Relaxed structures: P4/mmm TiAl(001) on R3m InSe(0001)

9 cells of TiAl(001) on 5 of InSe(0001), with [110] along [1-210]; the film is strained by +1.4% and −2.5% in the plane and +0.7% along its normal. The learned potential PET-MAD placed the film on the substrate, for up to three pairs of terminations. DFT then relaxed up to 6 Å on each side of the interface, with the rest of the substrate held and the rest of the film rigid, and the same atoms of each slab alone.

The interface (27 Al, 30 In, 30 Se and 27 Ti atoms), relaxed in r2SCAN+rVV10:
114
Lattice="4.022 0 0 -2.011 17.4158 0 0 0 48" pbc="T T F"
Se 0.005 0.006 6.786
Se 2.016 3.489 6.786
Se 0.005 6.972 6.786
Se 2.016 10.455 6.786
Se 0.005 13.938 6.786
In 0.005 2.328 8.059
In 2.016 5.812 8.059
In 0.005 9.295 8.059
In 2.016 12.778 8.059
In 0.005 16.261 8.059
In 0 2.322 10.855
In 2.011 5.805 10.855
In 0 9.288 10.855
In 2.011 12.772 10.855
In 0 16.255 10.855
Se 0 0 12.125
Se 2.011 3.483 12.125
Se 0 6.966 12.125
Se 2.011 10.45 12.125
Se 0 13.933 12.125
Se 0 2.322 15.229
Se 2.011 5.805 15.229
Se 0 9.288 15.229
Se 2.011 12.772 15.229
Se 0 16.255 15.229
In 2.011 1.161 16.499
In 0 4.644 16.499
In 2.011 8.127 16.499
In 0 11.611 16.499
In 2.011 15.094 16.499
In 2.011 1.161 19.287
In 0 4.644 19.287
In 2.011 8.127 19.287
In 0 11.611 19.287
In 2.011 15.094 19.287
Se 0 2.322 20.558
Se 2.011 5.805 20.558
Se 0 9.288 20.558
Se 2.011 12.772 20.558
Se 0 16.255 20.558
Se 2.011 1.161 23.662
Se 0 4.644 23.662
Se 2.011 8.127 23.662
Se 0 11.611 23.662
Se 2.011 15.094 23.662
In 0.001 0.016 25.02
In 2.011 3.486 24.974
In 0.001 6.965 24.956
In 2.012 10.454 25.009
In 0.001 13.97 24.955
In 2.011 5.711 27.114
In 0.012 8.968 27.184
In -0.004 11.989 27.233
In -0.017 16.023 27.212
In 2.039 1.622 27.3
Se 0.008 5.565 29.304
Se 2.019 8.3 29.255
Se 2.018 15.628 29.401
Se 0.015 2.031 29.46
Se 2.019 11.881 29.486
Ti 2.02 6.016 31.015
Ti 0.01 7.881 30.995
Ti 0.011 0.127 31.223
Ti 2.024 2.026 31.243
Ti 0.011 3.954 31.199
Ti 2.021 9.906 31.186
Ti 2.02 13.758 31.233
Ti 0.009 15.669 31.209
Ti 0.009 11.818 31.259
Al 2.022 4.068 33.106
Al 0.01 5.994 33.093
Al 2.022 7.886 33.094
Al 0.01 9.798 33.115
Al 2.022 0.149 33.194
Al 0.012 2.085 33.189
Al 2.021 11.782 33.188
Al 0.01 13.732 33.177
Al 2.021 15.652 33.207
Ti 0.01 0.167 35.209
Ti 2.022 2.115 35.177
Ti 0.011 4.061 35.153
Ti 2.022 5.98 35.181
Ti 0.01 7.894 35.187
Ti 2.021 9.811 35.158
Ti 0.01 11.758 35.173
Ti 2.022 13.708 35.198
Ti 0.01 15.646 35.209
Al 2.021 0.164 37.215
Al 0.01 2.099 37.215
Al 2.021 4.034 37.215
Al 0.01 5.969 37.215
Al 2.021 7.904 37.215
Al 0.01 9.84 37.215
Al 2.021 11.775 37.215
Al 0.01 13.71 37.215
Al 2.021 15.645 37.215
Ti 0.012 0.164 39.269
Ti 2.023 2.099 39.269
Ti 0.012 4.034 39.269
Ti 2.023 5.969 39.269
Ti 0.012 7.904 39.269
Ti 2.023 9.839 39.269
Ti 0.012 11.774 39.269
Ti 2.023 13.709 39.269
Ti 0.012 15.644 39.269
Al 2.022 0.164 41.209
Al 0.011 2.099 41.209
Al 2.022 4.035 41.209
Al 0.011 5.97 41.209
Al 2.022 7.905 41.209
Al 0.011 9.84 41.209
Al 2.022 11.775 41.209
Al 0.011 13.71 41.209
Al 2.022 15.645 41.209

The strained slab of P4/mmm TiAl(001) alone (27 Al and 27 Ti atoms), relaxed in r2SCAN+rVV10:
54
Lattice="4.022 0 0 -2.011 17.4158 0 0 0 23.04" pbc="T T F"
Ti 0.013 0.16 6.479
Ti 2.023 2.095 6.479
Ti 0.013 4.03 6.479
Ti 2.025 5.965 6.479
Ti 0.013 7.9 6.479
Ti 2.022 9.835 6.48
Ti 0.009 11.77 6.478
Ti 2.02 13.706 6.479
Ti 0.013 15.64 6.479
Al 2.023 0.159 8.433
Al 0.012 2.094 8.433
Al 2.023 4.029 8.433
Al 0.013 5.965 8.433
Al 2.023 7.9 8.433
Al 0.011 9.835 8.433
Al 2.021 11.77 8.433
Al 0.011 13.705 8.433
Al 2.023 15.64 8.433
Ti 0.012 0.16 10.497
Ti 2.023 2.095 10.497
Ti 0.012 4.03 10.497
Ti 2.023 5.965 10.497
Ti 0.012 7.9 10.497
Ti 2.023 9.835 10.497
Ti 0.011 11.77 10.497
Ti 2.022 13.705 10.497
Ti 0.012 15.64 10.497
Al 2.023 0.16 12.52
Al 0.012 2.095 12.52
Al 2.023 4.03 12.52
Al 0.012 5.965 12.52
Al 2.023 7.9 12.52
Al 0.012 9.835 12.52
Al 2.023 11.77 12.52
Al 0.012 13.705 12.52
Al 2.023 15.64 12.52
Ti 0.014 0.159 14.575
Ti 2.025 2.094 14.575
Ti 0.014 4.029 14.575
Ti 2.025 5.964 14.575
Ti 0.014 7.899 14.575
Ti 2.025 9.835 14.575
Ti 0.014 11.77 14.575
Ti 2.025 13.705 14.575
Ti 0.014 15.64 14.575
Al 2.024 0.16 16.514
Al 0.013 2.095 16.514
Al 2.024 4.03 16.514
Al 0.013 5.965 16.514
Al 2.024 7.9 16.514
Al 0.013 9.835 16.514
Al 2.024 11.77 16.514
Al 0.013 13.706 16.514
Al 2.024 15.641 16.514
